Relaxed structures: AlAs0.25Sb0.75/GaAs0.0625Sb0.9375 on InAs(110)

Each layer is strained to the substrate's lattice, and an alloy is one quasirandom cell.

A superlattice of the two layers (Al32As10Ga32Sb54), relaxed in r2SCAN:
128
Lattice="8.6069 0 0 0 12.172 0 0 0 34.2003" pbc="T T T"
Sb 6.47 10.682 1.04
Al 4.185 12.069 1.036
As 2.132 4.516 1.074
Sb 6.469 4.53 1.095
Al 0.117 5.984 1.058
Al 4.179 5.964 1.072
As 2.126 10.674 1.117
Al 0.108 12.161 1.129
As 0.069 1.471 3.149
Sb 4.264 1.484 3.15
Al 2.061 3.006 3.069
Sb 0.059 7.636 3.144
Sb 4.239 7.636 3.144
Al 6.453 9.088 3.14
Al 6.576 2.865 3.168
Al 2.147 9.294 3.204
Al 0.122 0.007 5.195
Sb 2.136 4.524 5.267
Sb 6.473 4.523 5.267
Al 0.018 6.097 5.291
Al 4.286 6.072 5.274
As 2.128 10.677 5.297
Sb 6.472 10.676 5.271
Al 4.177 12.092 5.289
Sb 0.052 1.486 7.43
Sb 4.249 1.487 7.435
Al 6.458 2.974 7.422
Sb 0.056 7.629 7.443
Sb 4.247 7.627 7.441
Al 6.468 9.112 7.432
Al 2.134 9.301 7.42
Al 2.146 3.109 7.516
Al 0.12 6.001 9.546
As 2.128 10.675 9.542
As 2.133 4.526 9.554
Sb 6.47 4.532 9.565
Al 4.18 5.981 9.563
Sb 6.473 10.681 9.561
Al 4.19 12.071 9.553
Al 0.108 12.16 9.638
As 0.071 1.482 11.648
Al 2.059 3.02 11.553
Al 6.455 9.073 11.647
Al 2.147 9.289 11.631
Sb 4.26 1.497 11.657
Al 6.575 2.874 11.651
Sb 0.063 7.625 11.651
Sb 4.237 7.627 11.652
Al 0.111 0.006 13.691
Sb 6.474 4.523 13.75
As 2.127 10.681 13.715
Sb 2.136 4.524 13.754
Al 0.01 6.089 13.805
Al 4.295 6.065 13.788
Sb 6.472 10.681 13.759
Al 4.185 12.087 13.788
Al 2.136 9.249 15.786
Sb 0.014 1.476 15.94
Sb 4.29 1.474 15.943
Al 2.149 3.028 15.942
Al 6.458 3.01 15.921
Sb 0.019 7.646 15.941
Sb 4.285 7.642 15.94
Al 6.468 9.173 15.949
Ga 4.3 0.004 18.13
Sb 2.136 4.554 18.114
Sb 6.473 4.555 18.086
Ga 0.009 6.108 18.093
Ga 4.297 6.085 18.113
Sb 2.133 10.686 18.065
Sb 6.475 10.694 18.136
Ga 0.006 0.088 18.216
As 8.605 1.55 20.249
Ga 6.55 2.997 20.239
Sb 8.603 7.618 20.249
Ga 2.15 9.137 20.211
Sb 4.306 1.546 20.254
Ga 2.057 2.983 20.253
Sb 4.307 7.62 20.251
Ga 6.456 9.147 20.262
Ga 0.002 0.1 22.297
Ga 4.302 0.013 22.394
Sb 2.136 4.552 22.391
Sb 6.471 4.555 22.384
Ga 0.002 6.095 22.399
Ga 4.302 6.078 22.388
Sb 2.134 10.688 22.357
Sb 6.474 10.694 22.389
Sb 0.003 1.534 24.548
Sb 4.3 1.535 24.547
Ga 6.46 3.055 24.548
Sb 0.003 7.622 24.546
Sb 4.302 7.627 24.549
Ga 2.134 9.174 24.544
Ga 2.146 3.061 24.561
Ga 6.474 9.168 24.553
Ga 4.302 0.009 26.696
Sb 2.135 4.55 26.733
Sb 6.471 4.553 26.714
Ga 0.001 6.096 26.694
Ga 4.302 6.077 26.712
Sb 2.134 10.686 26.731
Sb 6.474 10.694 26.714
Ga 0.002 0.093 26.793
Sb 4.308 1.528 28.842
As 8.603 1.534 28.844
Sb 4.309 7.625 28.843
Sb 8.6 7.622 28.842
Ga 6.456 9.157 28.849
Ga 2.059 2.965 28.867
Ga 6.549 2.982 28.853
Ga 2.15 9.139 28.879
Ga 0.007 0.099 30.895
Ga 4.298 0.015 30.991
Sb 6.47 4.546 30.999
Sb 2.136 4.556 30.996
Ga 0.006 6.101 30.988
Ga 4.296 6.082 30.972
Sb 2.133 10.689 31.025
Sb 6.473 10.683 30.995
Sb 0.036 1.532 33.14
Sb 4.264 1.533 33.145
Ga 6.471 9.104 33.134
Ga 6.458 3.012 33.151
Ga 2.144 3.124 33.211
Sb 0.035 7.602 33.152
Sb 4.264 7.605 33.151
Ga 2.129 9.223 33.254
